Relaxed point defects in Y4Si3 (I-43d)

Each is one defect in a periodic cell, named by the atoms that it adds and removes. Nearby atoms may have rearranged, and its site needn't be the most stable one. Unless it was free, the lattice is the bulk crystal's, which may come from another functional.

Hg in place of one Si atom (HgSi23Y32), relaxed in r2SCAN:
56
Lattice="-8.7946 -8.7946 0 -8.7946 0 8.7946 17.5892 17.5892 -17.5892" pbc="T T T"
Y 9.327 9.387 -17.027
Y 14.82 15.973 -15.976
Y 11.571 11.663 -14.777
Si 8.793 10.992 -14.293
Si 6.576 7.69 -13.188
Si 10.998 14.295 -13.193
Y 12.599 17.006 -12.626
Y 7.171 10.42 -11.562
Y 10.417 11.555 -11.572
Si 7.695 13.192 -10.993
Y 1.622 6.034 -10.415
Y 7.173 7.179 -10.418
Si 4.4 6.605 -9.86
Y 3.819 9.408 -9.464
Y 4.974 12.613 -9.356
Si 2.204 3.294 -8.794
Si 6.597 9.892 -8.793
Y 0.57 0.585 -8.212
Y 8.219 12.623 -8.221
Si -0.001 6.598 -7.694
Y 2.777 5.926 -7.209
Y 6.063 7.158 -7.188
Hg 3.298 8.795 -6.596
Si 5.505 13.199 -6.587
Y -2.731 1.636 -6.004
Si 0.02 2.202 -5.492
Y -0.577 4.972 -4.981
Y 0.533 8.203 -4.96
Si -2.198 -1.098 -4.399
Si 2.196 5.53 -4.406
Y -3.821 -3.819 -3.836
Y -3.808 4.978 -3.812
Y -4.976 -0.613 -3.727
Si -4.395 2.19 -3.332
Y -1.621 1.615 -2.773
Y 1.609 2.784 -2.78
Si -1.099 4.397 -2.199
Si 1.091 8.786 -2.192
Y 1.609 6.01 -1.618
Si -4.402 -2.198 -1.095
Y -4.99 0.583 -0.566
Y -3.808 3.816 -0.586
Si -6.598 -5.53 0.009
Si -2.218 1.104 -0.004
Y -9.372 -4.972 0.583
Si -8.775 -2.202 1.094
Y -6.003 -2.765 1.615
Si -5.497 0 2.199
Si -3.29 4.39 2.19
Y -11.563 -7.178 2.784
Y -6.003 2.765 2.782
Y -9.37 -3.829 3.824
Y -8.225 -0.585 3.815
Si -13.197 -6.597 5.493
Si -7.704 0.009 6.589
Y -10.418 -1.625 7.164
